Relaxed point defects in CdRh2O4 (Fd-3m)

Each is one defect in a periodic cell, named by the atoms that it adds and removes. Nearby atoms may have rearranged, and its site needn't be the most stable one. Unless it was free, the lattice is the bulk crystal's, which may come from another functional.

One interstitial Rh atom (Cd12O48Rh25, charge +2, atomic moments summing to 1 μB), loosely relaxed in r2SCAN:
85
Lattice="-8.7956 -4.3978 4.3978 -4.3978 4.3978 8.7956 -4.3978 8.7956 -4.3978" pbc="T T T"
Rh -4.399 6.574 -2.217
O -6.43 6.712 -2.085
O -6.369 8.502 -0.323
O -4.539 6.728 -0.19
O -10.813 4.285 -0.108
Rh -2.234 2.173 -0.031
Rh -8.78 4.41 0.025
Rh -6.582 6.541 -0.037
O -4.264 2.012 0.138
O -6.747 4.526 0.182
O -8.619 6.43 0.163
Cd -7.717 1.071 1.121
Cd -12.13 5.528 1.073
Cd -6.686 9.815 1.187
O -4.229 0.141 1.99
O -2.371 2.007 2.009
O -6.75 6.439 2.023
Rh -2.191 -0.042 2.109
O -11.168 2.015 2.069
O -8.63 4.555 2.055
Rh -4.405 2.185 2.163
Rh -6.595 4.398 2.207
Rh -8.795 6.572 2.202
O -13.33 4.21 2.311
O -9.005 -0.143 2.376
O -6.456 2.358 2.361
O -4.565 4.231 2.37
O -10.85 6.754 2.354
O -8.961 8.557 2.431
Cd -9.943 3.33 3.266
Cd -5.495 7.661 3.335
Cd -5.456 -1.033 3.355
O -9.004 -2.019 4.248
O -10.932 -0.19 4.223
O -4.555 2.437 4.154
O -8.972 6.746 4.245
O -10.855 8.637 4.232
O -6.452 4.245 4.253
Rh -13.154 4.364 4.343
Rh -8.9 0.003 4.397
Rh -6.703 2.229 4.372
Rh -4.4 4.426 4.416
Rh -11.002 6.597 4.398
Rh -8.802 8.793 4.414
O -6.916 0.153 4.54
O -8.702 2.056 4.539
O -6.759 8.975 4.543
O -11.153 4.573 4.568
O -13.058 6.447 4.556
O -8.623 10.833 4.558
Cd -12.122 1.087 5.501
Rh -4.763 1.1 5.489
Cd -7.733 5.487 5.52
Cd -12.129 9.92 5.462
O -8.701 0.148 6.448
O -6.919 2.051 6.446
O -13.089 4.577 6.428
O -11.139 6.438 6.421
O -8.66 8.941 6.425
O -4.219 4.598 6.46
Rh -6.702 -0.025 6.616
Rh -8.904 2.198 6.589
Rh -11.036 4.404 6.603
Rh -13.142 6.656 6.638
Rh -6.631 8.778 6.59
O -9.018 4.22 6.731
O -6.457 6.742 6.735
O -10.938 2.37 6.78
O -13.32 8.687 6.79
O -15.148 6.921 6.896
Cd -5.463 3.243 7.629
Cd -9.967 -1.107 7.699
Cd -9.896 7.691 7.699
O -9.003 2.35 8.61
O -10.864 4.252 8.638
O -13.326 6.776 8.675
Rh -11.026 2.225 8.818
Rh -8.818 4.381 8.764
O -6.767 4.523 8.878
Rh -15.377 6.631 8.853
O -11.159 0.183 8.992
O -13.051 2.049 8.991
O -11.155 2.113 10.868
Rh -10.977 0.088 11.041
Rh -13.207 2.223 11.015

O in place of one Cd atom (Cd11O49Rh24, charge +2), loosely relaxed in r2SCAN:
84
Lattice="-8.7956 -4.3978 4.3978 -4.3978 4.3978 8.7956 -4.3978 8.7956 -4.3978" pbc="T T T"
Rh -4.405 6.589 -2.213
O -6.443 6.738 -2.041
O -10.755 4.151 -0.23
O -4.567 6.766 -0.169
O -6.428 8.637 -0.154
Rh -2.206 2.2 0.006
Rh -8.814 4.402 0.005
Rh -6.605 6.6 -0.005
O -4.264 2.038 0.162
O -6.768 4.57 0.162
O -8.651 6.435 0.163
Cd -7.694 1.091 1.096
Cd -7.693 9.905 1.092
O -12.697 4.981 1.378
O -4.264 0.154 2.047
O -11.158 2.034 2.031
O -2.389 2.025 2.039
O -8.652 4.565 2.037
O -6.76 6.436 2.029
Rh -2.223 -0.015 2.199
Rh -4.421 2.195 2.202
Rh -6.608 4.397 2.202
Rh -8.811 6.6 2.195
O -13.366 4.222 2.35
O -8.957 -0.166 2.363
O -6.462 2.36 2.367
O -4.57 4.235 2.361
O -10.753 6.849 2.439
O -8.952 8.644 2.353
Cd -5.529 -1.123 3.315
Cd -9.919 3.311 3.28
Cd -5.479 7.684 3.284
O -9.048 -1.959 4.172
O -10.85 -0.155 4.236
O -4.561 2.36 4.242
O -6.436 4.233 4.239
O -8.943 6.758 4.235
O -10.816 8.648 4.237
Rh -8.803 -0.012 4.404
Rh -6.6 2.196 4.408
Rh -13.182 4.415 4.385
Rh -4.398 4.39 4.401
Rh -10.988 6.605 4.388
Rh -8.776 8.797 4.392
O -6.738 8.941 4.55
O -8.627 10.821 4.547
O -6.772 0.149 4.565
O -8.638 2.04 4.566
O -11.143 4.575 4.554
O -13.021 6.452 4.557
Cd -12.113 1.102 5.501
Cd -7.7 5.482 5.501
Cd -12.103 9.892 5.484
O -8.634 0.151 6.438
O -4.235 4.548 6.436
O -13.031 4.561 6.421
O -11.144 6.438 6.437
O -8.627 8.951 6.432
O -6.753 2.05 6.451
Rh -6.599 -0.001 6.596
Rh -8.796 2.195 6.604
Rh -10.992 4.399 6.595
Rh -13.181 6.599 6.591
Rh -15.395 8.79 6.61
Rh -6.593 8.792 6.59
O -10.84 2.359 6.749
O -8.959 4.232 6.764
O -15.22 6.75 6.756
O -6.447 6.753 6.761
O -13.349 8.637 6.758
Cd -9.884 -1.14 7.66
Cd -9.897 7.709 7.699
Cd -5.463 3.351 7.759
O -8.954 2.364 8.64
O -10.852 4.222 8.632
O -13.343 6.758 8.633
Rh -10.991 2.185 8.793
Rh -8.813 4.399 8.799
Rh -15.386 6.597 8.796
O -11.147 0.141 8.957
O -13.031 2.028 8.956
O -6.792 4.563 8.96
O -11.156 2.029 10.831
Rh -13.195 2.189 11.01

O in place of one Cd atom (Cd11O49Rh24, charge -2), loosely relaxed in r2SCAN:
84
Lattice="-8.7956 -4.3978 4.3978 -4.3978 4.3978 8.7956 -4.3978 8.7956 -4.3978" pbc="T T T"
Rh -4.412 6.605 -2.206
Rh -6.599 8.768 -2.2
O -6.455 6.727 -2.043
O -10.834 4.199 -0.21
O -4.559 6.739 -0.164
O -6.446 8.616 -0.16
Rh -2.192 2.189 -0.015
Rh -8.831 4.385 -0.011
Rh -6.597 6.577 -0.006
O -4.273 2.014 0.165
O -6.748 4.543 0.153
O -8.629 6.43 0.151
Cd -7.701 1.088 1.091
Cd -7.695 9.891 1.074
O -11.607 6.041 1.617
O -4.293 0.127 2.048
O -11.162 2.027 2.027
O -2.381 2.015 2.032
O -8.625 4.553 2.034
O -6.73 6.423 2.03
Rh -4.412 2.169 2.194
Rh -6.593 4.387 2.186
Rh -8.784 6.6 2.197
O -8.96 -0.164 2.341
O -6.454 2.346 2.347
O -4.551 4.218 2.336
O -13.399 4.197 2.353
O -10.783 6.824 2.41
O -8.94 8.652 2.355
Cd -9.949 3.337 3.241
Cd -5.567 -1.161 3.341
Cd -5.489 7.686 3.299
O -8.996 -2.033 4.192
O -10.847 -0.164 4.228
O -4.566 2.339 4.235
O -6.435 4.248 4.229
O -8.941 6.756 4.246
O -10.831 8.654 4.25
Rh -8.806 -0.023 4.382
Rh -6.613 2.211 4.39
Rh -13.199 4.385 4.358
Rh -4.385 4.381 4.376
Rh -10.99 6.604 4.406
Rh -8.787 8.796 4.399
O -8.655 2.075 4.534
O -8.643 10.826 4.545
O -6.762 0.183 4.552
O -11.154 4.556 4.565
O -13.036 6.431 4.562
O -6.757 8.922 4.552
Cd -12.097 1.088 5.487
Cd -7.696 5.482 5.492
Cd -12.115 9.891 5.493
O -8.637 0.185 6.426
O -6.756 2.089 6.43
O -13.035 4.543 6.44
O -4.238 4.541 6.409
O -8.635 8.921 6.429
O -11.159 6.423 6.461
Rh -6.591 0.029 6.599
Rh -8.796 2.211 6.575
Rh -11.003 4.388 6.596
Rh -13.194 6.578 6.592
Rh -15.388 8.768 6.589
Rh -6.602 8.787 6.585
O -10.84 2.346 6.734
O -15.231 6.728 6.734
O -6.45 6.749 6.738
O -13.348 8.616 6.742
O -8.96 4.249 6.753
Cd -9.843 -1.164 7.618
Cd -5.461 3.34 7.727
Cd -9.888 7.687 7.698
O -8.953 2.34 8.621
O -10.851 4.217 8.638
O -13.353 6.738 8.63
Rh -10.995 2.168 8.775
Rh -8.811 4.381 8.802
Rh -15.394 6.606 8.777
O -11.138 0.125 8.896
O -13.023 2.013 8.915
O -6.779 4.541 8.95
O -11.156 2.016 10.808
Rh -13.203 2.189 10.996

O in place of one Cd atom (Cd11O49Rh24, charge +1, atomic moments summing to 2.9 μB), loosely relaxed in r2SCAN:
84
Lattice="-8.7956 -4.3978 4.3978 -4.3978 4.3978 8.7956 -4.3978 8.7956 -4.3978" pbc="T T T"
Rh -4.403 6.584 -2.21
O -6.446 6.746 -2.039
O -10.762 4.157 -0.236
O -4.562 6.76 -0.166
O -6.436 8.636 -0.161
Rh -2.205 2.2 0.001
Rh -8.813 4.397 0.001
Rh -6.601 6.596 0.001
O -4.257 2.041 0.161
O -6.764 4.561 0.162
O -8.643 6.436 0.157
Cd -7.689 1.1 1.103
Cd -7.699 9.9 1.087
O -12.683 4.98 1.418
O -4.266 0.159 2.047
O -11.153 2.029 2.03
O -2.381 2.038 2.037
O -8.644 4.557 2.036
O -6.761 6.44 2.037
Rh -2.223 -0.005 2.195
Rh -4.412 2.2 2.202
Rh -6.602 4.4 2.203
Rh -8.811 6.592 2.191
O -8.954 -0.163 2.36
O -6.452 2.362 2.37
O -13.385 4.211 2.355
O -4.564 4.241 2.361
O -10.759 6.839 2.43
O -8.953 8.636 2.351
Cd -5.522 -1.116 3.318
Cd -9.921 3.311 3.275
Cd -5.486 7.69 3.292
O -9.045 -1.959 4.166
O -10.847 -0.153 4.238
O -4.562 2.359 4.242
O -6.436 4.239 4.243
O -8.949 6.745 4.234
O -10.83 8.639 4.239
Rh -8.801 -0.01 4.404
Rh -6.602 2.204 4.41
Rh -13.186 4.409 4.388
Rh -4.394 4.394 4.398
Rh -10.992 6.595 4.381
Rh -8.788 8.787 4.392
O -8.628 10.813 4.546
O -6.764 0.161 4.561
O -8.643 2.045 4.557
O -11.146 4.564 4.556
O -13.026 6.449 4.558
O -6.749 8.945 4.553
Cd -12.106 1.107 5.505
Cd -7.701 5.48 5.501
Cd -12.101 9.899 5.486
O -8.635 0.161 6.438
O -13.034 4.558 6.428
O -4.233 4.553 6.438
O -11.149 6.439 6.431
O -8.631 8.942 6.43
O -6.745 2.052 6.456
Rh -6.6 -0.006 6.594
Rh -8.791 2.203 6.6
Rh -10.994 4.398 6.596
Rh -13.186 6.596 6.591
Rh -15.394 8.794 6.606
Rh -6.596 8.792 6.592
O -15.228 6.749 6.748
O -10.835 2.357 6.757
O -8.959 4.237 6.762
O -6.443 6.751 6.753
O -13.349 8.635 6.753
Cd -9.877 -1.135 7.66
Cd -9.9 7.703 7.698
Cd -5.461 3.346 7.757
O -8.959 2.36 8.639
O -10.854 4.228 8.635
O -13.346 6.75 8.634
Rh -10.996 2.188 8.796
Rh -8.815 4.399 8.8
Rh -15.389 6.6 8.791
O -11.143 0.145 8.949
O -13.034 2.035 8.959
O -6.789 4.562 8.953
O -11.156 2.032 10.84
Rh -13.192 2.189 11.012

O in place of one Cd atom (Cd11O49Rh24, charge -1, atomic moments summing to 1 μB), loosely relaxed in r2SCAN:
84
Lattice="-8.7956 -4.3978 4.3978 -4.3978 4.3978 8.7956 -4.3978 8.7956 -4.3978" pbc="T T T"
Rh -4.403 6.607 -2.211
Rh -6.589 8.779 -2.204
O -6.446 6.736 -2.046
O -10.815 4.19 -0.219
O -4.557 6.739 -0.167
O -6.445 8.619 -0.162
Rh -2.187 2.189 -0.008
Rh -8.823 4.383 -0.013
Rh -6.598 6.579 -0.008
O -8.63 6.426 0.149
O -4.259 2.018 0.163
O -6.75 4.544 0.152
Cd -7.696 1.092 1.092
Cd -7.699 9.889 1.079
O -11.633 6.015 1.602
O -4.27 0.13 2.048
O -11.159 2.027 2.025
O -2.372 2.022 2.034
O -8.626 4.55 2.029
O -6.741 6.426 2.029
Rh -4.406 2.174 2.195
Rh -6.593 4.388 2.187
Rh -8.789 6.593 2.191
O -8.96 -0.165 2.339
O -6.446 2.348 2.349
O -4.551 4.22 2.343
O -13.401 4.188 2.38
O -10.8 6.802 2.388
O -8.952 8.642 2.352
Cd -9.943 3.334 3.246
Cd -5.553 -1.15 3.335
Cd -5.494 7.684 3.3
O -9.002 -2.004 4.178
O -10.848 -0.164 4.228
O -4.565 2.343 4.235
O -6.435 4.245 4.23
O -8.951 6.753 4.238
O -10.838 8.645 4.241
Rh -8.806 -0.012 4.381
Rh -6.611 2.208 4.389
Rh -13.198 4.384 4.369
Rh -4.389 4.383 4.382
Rh -10.999 6.597 4.404
Rh -8.796 8.793 4.395
O -6.766 0.178 4.548
O -8.654 2.07 4.535
O -8.641 10.826 4.545
O -11.157 4.553 4.564
O -13.041 6.427 4.561
O -6.763 8.928 4.551
Cd -12.096 1.091 5.493
Cd -7.699 5.484 5.49
Cd -12.111 9.892 5.492
O -8.644 0.181 6.421
O -6.757 2.073 6.43
O -13.037 4.542 6.439
O -4.234 4.545 6.419
O -11.157 6.426 6.449
O -8.639 8.932 6.428
Rh -6.602 0.023 6.593
Rh -8.799 2.209 6.577
Rh -11.001 4.388 6.597
Rh -13.196 6.578 6.591
Rh -15.387 8.771 6.592
Rh -6.604 8.786 6.585
O -10.839 2.349 6.742
O -15.233 6.731 6.736
O -6.444 6.747 6.743
O -13.348 8.617 6.741
O -8.958 4.246 6.754
Cd -9.85 -1.15 7.634
Cd -5.468 3.327 7.717
Cd -9.889 7.685 7.698
O -8.953 2.343 8.622
O -10.844 4.222 8.639
O -13.352 6.738 8.629
Rh -10.994 2.175 8.782
Rh -8.804 4.382 8.8
Rh -15.393 6.604 8.778
O -11.142 0.132 8.91
O -13.027 2.018 8.929
O -6.769 4.544 8.95
O -11.154 2.017 10.817
Rh -13.196 2.188 10.998

O in place of one Rh atom (Cd12O49Rh23, charge +1), loosely relaxed in r2SCAN:
84
Lattice="-8.7956 -4.3978 4.3978 -4.3978 4.3978 8.7956 -4.3978 8.7956 -4.3978" pbc="T T T"
Rh -6.566 8.812 -2.185
Rh -4.3 6.634 -2.145
O -6.342 6.803 -1.967
O -10.764 4.234 -0.169
O -4.525 6.773 -0.099
O -6.419 8.67 -0.131
Rh -2.195 2.187 -0.019
Rh -8.735 4.389 -0.028
Rh -6.557 6.622 0.032
O -4.238 2.037 0.129
O -6.694 4.572 0.146
O -8.598 6.422 0.131
Cd -12.152 5.397 0.997
Cd -7.656 1.081 1.093
Cd -7.701 9.905 1.146
O -4.212 0.154 2.026
O -2.35 2.043 2.011
O -8.586 4.563 1.992
O -9.081 8.495 2.039
O -11.041 2.102 2.114
O -6.769 6.461 2.072
Rh -10.944 0.048 2.217
Rh -4.385 2.196 2.177
Rh -6.564 4.411 2.192
Rh -8.817 6.589 2.18
O -8.905 -0.189 2.342
O -6.421 2.377 2.337
O -10.879 6.651 2.257
O -4.536 4.231 2.363
O -13.332 4.268 2.401
Cd -5.465 -1.122 3.268
Cd -9.781 3.38 3.348
Cd -5.506 7.707 3.33
O -11.083 8.444 3.989
O -9.068 6.428 4.087
O -8.956 -2.049 4.215
O -4.539 2.342 4.222
O -6.431 4.236 4.238
O -10.804 -0.174 4.253
Rh -11.005 6.52 4.328
Rh -8.776 -0.017 4.372
Rh -6.577 2.194 4.367
Rh -13.184 4.404 4.429
Rh -4.39 4.377 4.403
O -6.742 0.161 4.459
O -8.608 2.021 4.55
O -11.15 4.515 4.575
O -13.047 6.439 4.554
O -6.475 9.077 4.69
O -8.425 11.18 4.732
O -10.321 9.37 4.773
Cd -12.068 1.076 5.506
Cd -7.679 5.528 5.491
Cd -12.188 10.076 5.679
O -8.657 0.142 6.411
O -6.732 1.962 6.397
O -11.121 6.434 6.377
Rh -6.619 -0.083 6.472
O -4.254 4.508 6.455
O -13.014 4.55 6.46
Rh -8.777 2.18 6.583
Rh -10.971 4.385 6.601
Rh -13.167 6.584 6.593
Rh -15.391 8.764 6.598
O -8.927 4.226 6.742
O -6.435 6.795 6.729
O -13.349 8.621 6.739
O -10.81 2.354 6.756
O -15.21 6.719 6.808
O -8.445 9.11 6.75
Cd -9.863 7.728 7.593
Cd -9.905 -1.105 7.693
Cd -5.496 3.133 7.742
O -8.951 2.351 8.622
O -10.81 4.221 8.633
O -13.28 6.749 8.627
Rh -10.987 2.181 8.792
Rh -8.773 4.392 8.781
O -13.03 2.015 8.949
O -6.725 4.535 8.948
Rh -15.323 6.607 8.856
O -11.155 0.14 8.96
O -11.148 2.001 10.835
Rh -13.187 2.169 10.983

O in place of one Rh atom (Cd12O49Rh23, charge -1, atomic moments summing to 1.9 μB), loosely relaxed in r2SCAN:
84
Lattice="-8.7956 -4.3978 4.3978 -4.3978 4.3978 8.7956 -4.3978 8.7956 -4.3978" pbc="T T T"
Rh -4.337 6.664 -2.159
O -6.391 6.764 -2.067
O -4.073 4.75 -2.013
O -10.803 4.301 -0.202
O -6.491 8.65 -0.161
Rh -8.764 4.415 -0.062
O -4.57 6.79 -0.116
Rh -2.188 2.238 0.019
Rh -6.599 6.6 -0.032
O -4.246 2.074 0.133
O -6.721 4.545 0.105
O -8.628 6.449 0.061
Cd -12.165 5.413 1.025
Cd -7.702 1.12 1.073
Cd -7.723 9.907 1.153
O -4.259 0.186 2.018
O -8.628 4.54 1.971
O -6.816 6.457 1.995
O -2.38 2.047 2.052
O -11.076 2.158 2.113
Rh -8.87 6.578 2.098
O -9.087 8.537 2.073
Rh -2.22 0.016 2.192
Rh -4.408 2.223 2.183
Rh -6.6 4.413 2.16
Rh -10.937 0.103 2.252
O -10.932 6.722 2.256
O -8.883 -0.128 2.383
O -6.444 2.38 2.352
O -13.395 4.303 2.386
O -4.56 4.261 2.353
Cd -5.507 -1.067 3.276
Cd -9.82 3.403 3.369
Cd -5.669 7.705 3.351
O -9.174 6.39 4.03
O -11.127 8.533 4.101
O -8.94 -2.002 4.25
O -4.544 2.379 4.229
O -6.44 4.249 4.215
O -10.803 -0.128 4.306
Rh -11.104 6.574 4.317
Rh -8.777 0.028 4.41
Rh -6.583 2.217 4.391
Rh -13.256 4.415 4.425
Rh -4.404 4.424 4.388
O -6.744 0.187 4.536
O -8.618 2.065 4.573
O -11.223 4.537 4.559
O -13.14 6.449 4.562
O -8.506 11.144 4.685
O -8.351 7.221 4.901
Cd -12.116 1.119 5.484
Cd -12.037 9.907 5.47
Cd -7.494 5.394 5.694
O -8.654 0.186 6.442
O -4.258 4.579 6.435
O -11.203 6.454 6.37
O -6.74 2.036 6.45
O -13.085 4.546 6.467
Rh -6.612 -0.018 6.578
Rh -8.799 2.217 6.608
Rh -11.031 4.411 6.587
Rh -13.227 6.6 6.59
O -10.839 2.378 6.746
O -8.975 4.248 6.748
O -13.35 8.65 6.702
O -15.262 6.764 6.8
O -6.37 6.858 6.818
Cd -9.836 7.699 7.504
Cd -9.916 -1.065 7.679
Cd -5.463 3.253 7.728
O -8.96 2.379 8.646
O -10.837 4.26 8.628
O -13.306 6.789 8.619
Rh -11.005 2.223 8.783
Rh -8.803 4.423 8.785
O -11.171 0.186 8.934
O -13.055 2.073 8.946
O -6.756 4.579 8.932
Rh -15.35 6.662 8.853
O -15.213 4.745 9.113
O -11.136 2.047 10.811
Rh -10.997 0.016 10.972
Rh -13.169 2.238 11.003

O in place of one Rh atom (Cd12O49Rh23, charge -3, atomic moments summing to 1.9 μB), loosely relaxed in r2SCAN:
84
Lattice="-8.7956 -4.3978 4.3978 -4.3978 4.3978 8.7956 -4.3978 8.7956 -4.3978" pbc="T T T"
Rh -4.276 6.712 -2.132
O -6.333 6.805 -2.068
O -3.977 4.837 -1.877
O -10.789 4.308 -0.232
Rh -8.739 4.398 -0.17
O -6.476 8.655 -0.168
Rh -6.567 6.604 -0.051
O -4.536 6.796 -0.085
Rh -2.161 2.246 -0.002
O -6.683 4.538 0.05
O -8.586 6.46 -0.041
O -4.21 2.09 0.15
Cd -7.7 1.166 1.05
Cd -12.073 5.477 1.06
Cd -7.812 9.804 1.172
O -8.571 4.424 1.788
O -4.21 0.194 2.012
O -2.327 2.084 2.037
O -6.802 6.398 1.964
O -11.005 2.21 2.114
Rh -6.575 4.377 2.125
Rh -8.862 6.438 2.065
Rh -2.173 0.049 2.186
Rh -4.365 2.228 2.19
O -9.021 8.431 2.234
Rh -11.003 8.74 2.2
O -8.834 -0.136 2.346
Rh -10.89 0.138 2.257
O -6.402 2.352 2.345
O -4.529 4.264 2.353
O -13.349 4.355 2.391
O -10.886 6.707 2.394
Cd -5.497 -1.051 3.243
Cd -5.697 7.69 3.336
Cd -9.775 3.522 3.4
O -9.088 5.663 3.8
O -11.306 8.545 4.147
O -8.905 -2.009 4.223
O -4.529 2.385 4.24
O -6.455 4.293 4.209
O -10.74 -0.12 4.299
Rh -8.723 0.034 4.392
Rh -6.568 2.236 4.393
Rh -13.238 4.416 4.441
Rh -4.42 4.429 4.379
O -6.68 0.195 4.534
O -13.094 6.411 4.508
Rh -10.962 6.646 4.544
O -8.604 2.068 4.555
O -11.243 4.554 4.662
O -6.499 9.111 4.698
O -8.514 11.189 4.706
O -9.324 7.386 5.408
Cd -12.076 1.103 5.47
Cd -7.771 5.778 5.475
Cd -12.008 9.965 5.518
O -8.643 0.21 6.407
O -6.726 2.026 6.44
O -4.282 4.581 6.425
O -13.126 4.51 6.488
O -11.333 6.406 6.52
Rh -8.776 2.24 6.592
Rh -11.05 4.398 6.65
Rh -13.297 6.566 6.554
O -13.395 8.621 6.593
O -10.815 2.363 6.749
O -8.975 4.287 6.743
O -15.357 6.756 6.765
O -6.394 6.875 6.759
Cd -9.813 7.722 7.505
Cd -9.828 -1.036 7.699
Cd -5.474 3.248 7.711
O -8.944 2.396 8.643
O -13.333 6.768 8.565
O -10.814 4.248 8.685
Rh -10.992 2.214 8.781
Rh -8.778 4.44 8.776
Rh -15.365 6.669 8.831
O -11.18 0.174 8.909
O -13.054 2.077 8.923
O -6.729 4.596 8.925
O -11.142 2.044 10.807
Rh -11.028 0.007 10.944
Rh -13.173 2.233 10.974

O in place of one Rh atom (Cd12O49Rh23, charge -5), loosely relaxed in r2SCAN:
84
Lattice="-8.7956 -4.3978 4.3978 -4.3978 4.3978 8.7956 -4.3978 8.7956 -4.3978" pbc="T T T"
O -6.368 6.798 -2.066
Rh -4.279 6.769 -2.06
O -3.941 4.949 -1.536
O -10.758 4.33 -0.252
Rh -8.724 4.413 -0.151
O -6.567 8.695 -0.171
Rh -2.163 2.216 -0.006
O -8.611 6.458 -0.036
Rh -6.604 6.634 -0.041
O -4.606 6.901 -0.036
O -6.678 4.559 0.069
O -4.227 2.068 0.152
Cd -7.714 1.115 1.043
Cd -12.132 5.369 1.012
Cd -7.807 9.878 1.211
O -8.58 4.46 1.831
O -4.28 0.189 1.977
O -2.379 2.062 2.041
O -6.815 6.428 1.986
Rh -6.584 4.399 2.132
Rh -8.881 6.474 2.056
Rh -2.242 0.037 2.175
O -10.991 2.227 2.165
Rh -4.4 2.222 2.172
O -10.932 6.686 2.24
O -9.019 8.467 2.188
Rh -10.991 8.737 2.162
Rh -10.893 0.132 2.329
O -6.439 2.365 2.333
O -4.535 4.267 2.35
O -8.818 -0.166 2.354
O -13.448 4.426 2.394
Cd -5.505 -1.07 3.236
Cd -9.757 3.548 3.418
Cd -5.732 7.715 3.371
O -9.221 5.859 3.863
O -11.05 8.498 4.114
O -8.898 -2.034 4.229
O -4.547 2.392 4.237
O -6.471 4.288 4.214
Rh -11.063 6.5 4.315
O -10.709 -0.173 4.354
Rh -8.716 0.003 4.39
Rh -6.583 2.231 4.384
Rh -4.425 4.428 4.379
Rh -13.324 4.484 4.441
O -6.683 0.201 4.495
O -8.613 2.046 4.544
O -11.332 4.491 4.584
O -13.145 6.517 4.553
O -8.479 11.284 4.755
Cd -12.141 1.083 5.351
Cd -11.94 9.878 5.421
Cd -7.711 5.669 5.468
O -8.793 7.383 5.769
O -8.634 0.166 6.41
O -6.729 2.02 6.437
O -4.26 4.551 6.428
O -11.284 6.385 6.374
O -13.148 4.533 6.484
Rh -8.796 2.201 6.579
Rh -11.067 4.377 6.58
Rh -13.254 6.591 6.565
O -13.35 8.65 6.608
O -10.848 2.317 6.707
O -8.991 4.221 6.704
O -15.315 6.768 6.806
O -6.32 6.851 6.793
Cd -9.844 7.746 7.482
Cd -9.894 -1.044 7.645
Cd -5.456 3.21 7.727
O -8.948 2.361 8.624
O -10.831 4.235 8.623
O -13.279 6.785 8.587
Rh -11 2.2 8.746
Rh -8.8 4.421 8.74
O -11.192 0.163 8.898
O -13.056 2.074 8.921
O -6.755 4.555 8.911
Rh -15.318 6.696 8.875
O -15.193 4.747 9.151
O -11.098 2.033 10.769
Rh -10.997 0.006 10.937
Rh -13.147 2.219 10.984

O in place of one Rh atom (Cd12O49Rh23, charge -2, atomic moments summing to 0.9 μB), loosely relaxed in r2SCAN:
84
Lattice="-8.7956 -4.3978 4.3978 -4.3978 4.3978 8.7956 -4.3978 8.7956 -4.3978" pbc="T T T"
Rh -4.337 6.67 -2.158
O -6.394 6.767 -2.072
O -4.071 4.755 -2.003
O -10.805 4.306 -0.201
O -6.493 8.651 -0.165
Rh -8.763 4.411 -0.065
O -4.573 6.787 -0.117
Rh -2.185 2.238 0.021
Rh -6.602 6.601 -0.035
O -4.244 2.079 0.129
O -6.717 4.54 0.095
O -8.627 6.444 0.06
Cd -12.15 5.428 1.041
Cd -7.706 1.121 1.072
Cd -7.741 9.892 1.159
O -4.257 0.187 2.013
O -8.622 4.528 1.963
O -6.81 6.447 1.99
O -2.376 2.052 2.056
O -11.074 2.162 2.116
Rh -8.869 6.582 2.107
O -9.057 8.558 2.114
Rh -2.219 0.018 2.189
Rh -4.405 2.225 2.181
Rh -6.598 4.409 2.152
Rh -10.933 0.105 2.256
O -6.441 2.376 2.342
O -10.924 6.725 2.264
O -8.879 -0.13 2.379
O -13.394 4.308 2.385
O -4.555 4.263 2.352
Cd -5.497 -1.062 3.293
Cd -9.82 3.421 3.369
Cd -5.697 7.702 3.354
O -9.161 6.343 4.045
O -11.092 8.554 4.132
O -4.544 2.386 4.224
O -6.44 4.252 4.209
O -8.937 -2.002 4.252
O -10.806 -0.13 4.309
Rh -11.096 6.578 4.318
Rh -8.776 0.032 4.41
Rh -6.586 2.217 4.384
Rh -13.259 4.411 4.426
Rh -4.407 4.428 4.388
O -6.749 0.194 4.511
O -8.624 2.069 4.565
O -11.232 4.526 4.565
O -13.143 6.443 4.563
O -8.505 11.158 4.687
O -8.342 7.198 4.913
Cd -12.117 1.119 5.48
Cd -12.031 9.893 5.453
Cd -7.488 5.384 5.699
O -8.678 0.193 6.435
O -6.754 2.04 6.435
O -4.264 4.577 6.437
O -11.209 6.444 6.376
O -13.095 4.54 6.471
Rh -6.627 -0.022 6.563
Rh -8.805 2.217 6.603
Rh -11.039 4.406 6.588
Rh -13.231 6.601 6.588
O -10.848 2.374 6.749
O -8.982 4.251 6.748
O -13.356 8.651 6.7
O -15.268 6.767 6.797
O -6.366 6.859 6.821
Cd -9.833 7.695 7.474
Cd -9.899 -1.059 7.689
Cd -5.471 3.228 7.719
O -8.964 2.385 8.645
O -10.838 4.262 8.632
O -13.308 6.785 8.618
Rh -11.007 2.223 8.786
Rh -8.803 4.428 8.782
O -11.175 0.187 8.935
O -13.059 2.078 8.948
O -6.753 4.577 8.926
Rh -15.35 6.668 8.853
O -15.206 4.75 9.115
O -11.131 2.051 10.815
Rh -11 0.018 10.973
Rh -13.166 2.238 11.005
